Relaxed structures: Ca2VN3

One point defect at a time was put into Ca2VN3: N vacancy (5-fold site); N interstitial; V interstitial. The perfect cell has 36 atoms. Its lattice was held, and the atoms relaxed.

Ca2VN3 (Cmc21), relaxed in r2SCAN:
{"group": "Cmc2_1", "cell": {"a": 10.999, "b": 6.392, "c": 5.132}, "sites": [["Ca", "8b", 0.1598, 0.1746, 0.5011], ["N", "4a", 0, 0.3945, 0.619], ["N", "8b", 0.1363, 0.1963, 0.0216], ["V", "4a", 0, 0.3421, 0.9665]]}

A neutral N vacancy (5-fold site) in Ca2VN3 (Cmc21), 36-atom cell, spin-polarized, relaxed in r2SCAN:
35
Lattice="-5.4996 3.1961 -5.1323 5.4996 3.1961 -5.1323 0 -6.3921 -5.1323" pbc="T T T"
N -1.5 -1.216 -12.962
N 0.068 -2.541 -10.894
N -0.029 3.853 -10.908
N -4 -1.943 -10.374
N 3.983 -1.919 -10.411
N -1.495 1.228 -10.363
N 1.505 1.239 -10.422
Ca -1.734 -1.141 -10.261
Ca 1.751 -1.106 -10.164
V 0.003 2.165 -10.104
N 0.012 -3.857 -8.282
N 0.015 2.484 -8.323
N -1.513 -1.27 -7.802
N 1.5 -1.239 -7.768
N -3.989 1.935 -7.783
N 3.997 1.962 -7.818
Ca 3.741 -2.067 -7.672
Ca -3.757 -2.039 -7.71
Ca -1.739 1.098 -7.702
Ca 1.764 1.13 -7.66
V -0.104 4.153 -7.56
V -0.001 -2.186 -7.5
N -0.003 -2.507 -5.717
Ca -3.749 2.076 -5.265
N 1.517 1.244 -5.218
N -1.511 1.273 -5.215
Ca 3.744 2.103 -5.158
Ca -1.773 -1.107 -5.134
Ca 1.765 -1.118 -5.12
V -0.008 -4.202 -4.972
V 0.018 2.2 -4.952
N -0.015 -3.876 -3.189
Ca -1.724 1.112 -2.59
Ca 1.769 1.126 -2.593
V -0.014 -2.188 -2.41

A neutral N vacancy (5-fold site) in Ca2VN3 (Cmc21), 36-atom cell, spin-polarized, relaxed in PBEsol:
35
Lattice="-5.4762 3.1786 -5.0837 5.4762 3.1786 -5.0837 0 -6.3571 -5.0837" pbc="T T T"
N -1.492 -1.223 -12.84
N 0.078 -2.491 -10.799
N -0.03 3.835 -10.806
N -3.97 -1.94 -10.272
N 3.957 -1.917 -10.313
N -1.494 1.216 -10.264
N 1.508 1.233 -10.312
Ca -1.728 -1.134 -10.162
Ca 1.76 -1.089 -10.054
V 0.001 2.158 -10.01
N 0.011 -3.843 -8.207
N -0.006 2.463 -8.216
N -1.516 -1.261 -7.726
N 1.506 -1.228 -7.689
N -3.963 1.935 -7.712
N 3.966 1.96 -7.745
Ca 3.728 -2.062 -7.6
Ca -3.743 -2.025 -7.636
Ca -1.745 1.087 -7.634
Ca 1.754 1.127 -7.592
V -0.101 4.11 -7.48
V -0.001 -2.174 -7.43
N -0.004 -2.484 -5.652
N 1.518 1.239 -5.169
N -1.507 1.267 -5.17
Ca -3.734 2.064 -5.228
Ca -1.765 -1.1 -5.087
Ca 1.759 -1.111 -5.076
Ca 3.733 2.088 -5.115
V -0.007 -4.183 -4.928
V 0.019 2.186 -4.916
N -0.017 -3.871 -3.15
Ca -1.719 1.106 -2.568
Ca 1.763 1.121 -2.572
V -0.017 -2.172 -2.401

A neutral N vacancy (5-fold site) in Ca2VN3 (Cmc21), 36-atom cell, spin-polarized, relaxed in HSE06:
35
Lattice="-5.4795 3.1852 -5.1484 5.4795 3.1852 -5.1484 0 -6.3704 -5.1484" pbc="T T T"
N -1.506 -1.195 -12.999
N 0.061 -2.559 -10.917
N -0.024 3.837 -10.936
N 1.482 1.227 -10.477
N -3.998 -1.928 -10.403
N 3.98 -1.904 -10.443
N -1.483 1.235 -10.392
Ca -1.722 -1.139 -10.293
Ca 1.732 -1.118 -10.206
V 0.008 2.15 -10.138
N 0.049 2.466 -8.373
N 0.007 -3.836 -8.319
N -1.496 -1.264 -7.828
N 1.483 -1.241 -7.798
N -3.985 1.923 -7.799
N 3.998 1.948 -7.836
Ca -3.744 -2.026 -7.74
Ca 3.73 -2.048 -7.689
Ca -1.718 1.1 -7.724
Ca 1.763 1.119 -7.664
V -0.123 4.137 -7.602
V -0.003 -2.176 -7.527
N -0.005 -2.508 -5.756
Ca -3.727 2.073 -5.276
N 1.501 1.241 -5.225
N -1.494 1.265 -5.238
Ca 3.73 2.1 -5.161
Ca -1.768 -1.112 -5.147
Ca 1.748 -1.12 -5.122
V -0.01 -4.185 -4.985
V 0.014 2.193 -4.964
N -0.015 -3.842 -3.211
Ca -1.71 1.109 -2.593
Ca 1.755 1.132 -2.596
V -0.011 -2.181 -2.402

A neutral N interstitial in Ca2VN3 (Cmc21), 36-atom cell, spin-polarized, relaxed in r2SCAN:
37
Lattice="-5.4996 3.1961 -5.1323 5.4996 3.1961 -5.1323 0 -6.3921 -5.1323" pbc="T T T"
N 1.408 -1.252 -13.012
N -1.567 -1.228 -12.992
N -0.107 -2.509 -10.919
N -0.039 3.893 -10.902
N -4.036 -1.945 -10.43
N -1.488 1.233 -10.422
N 1.478 1.323 -10.383
N 3.902 -2.038 -10.269
Ca -1.821 -1.104 -10.262
Ca 1.587 -1.059 -10.304
V -0.027 2.21 -10.113
N 0.009 -3.823 -8.343
N -0.065 2.531 -8.331
N 1.526 -1.171 -7.912
N -1.478 -1.249 -7.774
Ca 1.745 1.176 -7.753
N -3.992 1.976 -7.79
N 4.009 1.979 -7.83
Ca -3.715 -2.104 -7.671
Ca 3.727 -2.064 -7.711
Ca -1.76 1.099 -7.669
V -0.08 4.218 -7.571
V 0.074 -2.134 -7.529
N -1.69 -4.064 -5.763
N 0.271 -2.402 -5.76
N 1.481 1.314 -5.302
Ca -1.702 -1.221 -5.178
N -1.517 1.236 -5.216
Ca 3.696 2.042 -5.152
Ca -3.764 2.078 -5.179
Ca 1.856 -1.001 -5.119
V 0.069 -4.109 -4.956
V -0.028 2.216 -4.982
N 0.035 -3.836 -3.199
Ca -1.823 1.152 -2.716
Ca 1.723 1.149 -2.588
V 0.003 -2.142 -2.407

A neutral N interstitial in Ca2VN3 (Cmc21), 36-atom cell, spin-polarized, relaxed in PBEsol:
37
Lattice="-5.4762 3.1786 -5.0837 5.4762 3.1786 -5.0837 0 -6.3571 -5.0837" pbc="T T T"
N -1.564 -1.213 -12.871
N 1.412 -1.246 -12.89
N -0.111 -2.484 -10.807
N -0.038 3.886 -10.788
N -4.009 -1.94 -10.332
N -1.49 1.222 -10.325
N 1.476 1.312 -10.283
N 3.884 -2.017 -10.199
Ca -1.816 -1.098 -10.167
Ca 1.576 -1.051 -10.206
V -0.029 2.2 -10.02
N 0.007 -3.818 -8.252
N -0.066 2.502 -8.241
N 1.526 -1.163 -7.833
N 3.986 1.969 -7.755
N -1.477 -1.242 -7.703
Ca 1.739 1.169 -7.68
N -3.967 1.967 -7.718
Ca -3.694 -2.1 -7.6
Ca 3.709 -2.052 -7.639
Ca -1.755 1.088 -7.599
V 0.072 -2.127 -7.46
V -0.08 4.193 -7.505
N -1.696 -4.011 -5.705
N 0.266 -2.379 -5.691
N 1.484 1.307 -5.251
N -1.514 1.22 -5.168
Ca -1.698 -1.22 -5.127
Ca 1.851 -0.993 -5.074
Ca 3.683 2.042 -5.11
Ca -3.743 2.065 -5.132
V 0.069 -4.085 -4.91
V -0.028 2.203 -4.939
N 0.036 -3.835 -3.156
Ca -1.815 1.143 -2.685
Ca 1.722 1.141 -2.568
V 0.004 -2.134 -2.389

A neutral N interstitial in Ca2VN3 (Cmc21), 36-atom cell, spin-polarized, relaxed in HSE06:
37
Lattice="-5.4795 3.1852 -5.1484 5.4795 3.1852 -5.1484 0 -6.3704 -5.1484" pbc="T T T"
N 1.385 -1.213 -13.088
N -1.561 -1.251 -12.998
N -0.044 -2.491 -10.97
N -0.032 3.868 -10.947
N -4.019 -1.901 -10.455
N -1.476 1.246 -10.422
N 1.477 1.304 -10.417
Ca -1.773 -1.109 -10.295
Ca 1.64 -1.071 -10.313
N 3.925 -2.082 -10.132
V -0.012 2.201 -10.139
N -0.01 -3.78 -8.413
N -0.036 2.542 -8.373
N 1.508 -1.183 -7.904
N 3.986 1.979 -7.852
N -1.472 -1.221 -7.806
Ca 1.735 1.16 -7.763
N -4.004 1.992 -7.812
Ca -3.709 -2.066 -7.694
Ca 3.736 -2.06 -7.703
Ca -1.76 1.134 -7.719
V 0.05 -2.118 -7.553
V -0.06 4.218 -7.597
N -1.615 -4.275 -5.848
N 0.186 -2.408 -5.794
N -1.518 1.28 -5.267
N 1.456 1.29 -5.308
Ca -1.706 -1.156 -5.205
Ca -3.774 2.102 -5.217
Ca 1.809 -1.032 -5.136
Ca 3.675 1.982 -5.135
V 0.068 -4.109 -4.962
V -0.021 2.221 -5.016
N 0.037 -3.789 -3.204
Ca -1.841 1.152 -2.813
Ca 1.686 1.172 -2.594
V -0.009 -2.122 -2.412

A neutral V interstitial in Ca2VN3 (Cmc21), 36-atom cell, spin-polarized, relaxed in r2SCAN:
37
Lattice="-5.4996 3.1961 -5.1323 5.4996 3.1961 -5.1323 0 -6.3921 -5.1323" pbc="T T T"
N -1.589 -1.225 -12.876
N 1.415 -1.151 -12.674
N -0.26 -2.467 -10.708
N -4.195 -1.876 -10.561
Ca -2.106 -0.853 -10.56
N 0.281 3.951 -10.626
N -1.387 1.451 -10.238
N 3.917 -1.798 -10.076
N 1.615 1.339 -10.078
Ca 1.624 -1.148 -10.035
V 0.141 2.295 -9.785
V -0.941 -3.005 -9.119
N -1.582 -1.485 -8.287
N -5.275 -0.575 -8.141
Ca -1.834 0.937 -7.938
N 0.08 2.423 -7.882
Ca 1.975 0.981 -7.68
N -3.925 2.106 -7.727
Ca 3.92 -1.973 -7.608
N 1.711 -1.341 -7.633
N 4.135 1.967 -7.499
Ca -3.681 -2.038 -7.376
V -0.073 4.276 -7.379
V 0.019 -1.501 -7.137
N -0.317 0.128 -6.424
V 0.124 1.924 -5.797
N -0.061 -2.466 -5.588
N 1.723 1.556 -5.241
Ca 1.791 -0.876 -5.019
Ca 3.946 2.167 -4.98
Ca -3.591 2.3 -4.993
V -0.03 -4.096 -4.826
Ca -1.581 -0.834 -4.709
N -1.197 1.584 -4.238
Ca 1.483 1.377 -2.708
V 0.175 -2.118 -2.182
Ca -1.951 1.071 -2.122

A neutral V interstitial in Ca2VN3 (Cmc21), 36-atom cell, spin-polarized, relaxed in PBEsol:
37
Lattice="-5.4762 3.1786 -5.0837 5.4762 3.1786 -5.0837 0 -6.3571 -5.0837" pbc="T T T"
N -1.593 -1.221 -12.758
N 1.412 -1.143 -12.554
N -0.266 -2.456 -10.605
N -4.172 -1.878 -10.461
Ca -2.105 -0.852 -10.466
N 0.268 3.944 -10.514
N -1.388 1.436 -10.136
N 3.891 -1.786 -9.977
N 1.616 1.334 -9.983
Ca 1.61 -1.144 -9.942
V 0.138 2.283 -9.682
V -0.944 -2.981 -9.032
N -1.587 -1.481 -8.206
N -5.255 -0.58 -8.054
Ca -1.833 0.926 -7.859
N 0.08 2.38 -7.786
N 1.721 -1.331 -7.56
Ca 1.982 0.974 -7.611
N -3.9 2.103 -7.644
Ca 3.909 -1.964 -7.529
N 4.114 1.973 -7.429
Ca -3.67 -2.031 -7.307
V -0.074 4.247 -7.328
V 0.03 -1.49 -7.075
N -0.304 0.132 -6.365
V 0.117 1.917 -5.753
N -0.047 -2.447 -5.533
N 1.72 1.546 -5.199
Ca 1.792 -0.866 -4.966
Ca -3.574 2.285 -4.96
Ca 3.923 2.162 -4.936
V -0.029 -4.075 -4.778
Ca -1.568 -0.833 -4.67
N -1.181 1.575 -4.202
Ca 1.467 1.373 -2.687
V 0.173 -2.102 -2.159
Ca -1.946 1.074 -2.104
